Crystal record: AgSbHF5 (I4mm)

AgSbHF5 was modelled from CuSbF6 (Fm-3m; itself a constructed crystal) by replacing Cu by Ag, then replacing 16.7% of the F by H in an ordered pattern.

How was it computed?
We optimised the atoms and lattice with plane-wave r2SCAN in VASP, keeping the symmetry. We then ran the hybrid HSE06 (VASP) on the result. For comparison we relaxed it with PBEsol (GPAW).

Computing times, on virtual CPUs of a shared Intel Xeon server
Method | k-points | One run
r2SCAN (VASP) | 8×8×8 | not given
r2SCAN (GPAW) | 8×8×8 | 4.7 min on 8 CPUs
PBEsol (GPAW) | 8×8×8 | 3 min on 4 CPUs
HLE17 (VASP) | 8×8×8 | not given
HSE06 (VASP) | 8×8×8 | not given
HSEsol (VASP) | 5×5×5 | not given
One run is the wall time to compute the 8-atom cell from scratch, at fixed geometry with those k-points, plus any analysis of its bands, orbitals and charges, which differs between methods. HSE06 (VASP) takes its exact exchange from every second k-point along each axis.

Spin-orbit coupling is left out of the properties listed below, though the crystal holds Sb.

Where are the atoms?
{"space_group": "I4mm (No. 107)", "abc_angstrom": [6.062, 6.062, 7.815], "angles": [90, 90, 90], "sites": [["H", "2a", 0, 0, 0.2613], ["F", "2a", 0, 0, 0.7289], ["F", "8c", 0.2254, 0.2254, 0.4984], ["Ag", "2a", 0, 0, 0.0308], ["Sb", "2a", 0, 0, 0.4853]]}

What does the calculation predict?
Property | r2SCAN | HSE06 | PBEsol
Band gap (eV) | 2.21 | 3.37 | 1.60
Formation energy (eV/atom) | −1.826 | n/a | −1.636
Volume per atom (Å³) | 17.95 | n/a | 17.85
Harmonic-mean electron mass (m_e) | 0.465 | n/a | 0.380
Harmonic-mean hole mass (m_e) | 1.45 | n/a | 1.32

In r2SCAN the gap is indirect; the valence edge is mainly Ag d; the conduction edge is mainly Sb s and Ag s. In GPAW, r2SCAN gives a band gap of 2.49 eV and a harmonic-mean electron mass of 0.506 m_e. HLE17 in the program VASP disagrees on the harmonic-mean electron mass, giving 0.643 m_e. The machine-learned potential SevenNet-0 disagrees on the volume per atom, giving 19.51 Å³.

What is known of its stability?
At 0 K, the machine-learned potential SevenNet-0 finds it unstable, with imaginary vibration at the zone centre (down to 33i cm⁻¹).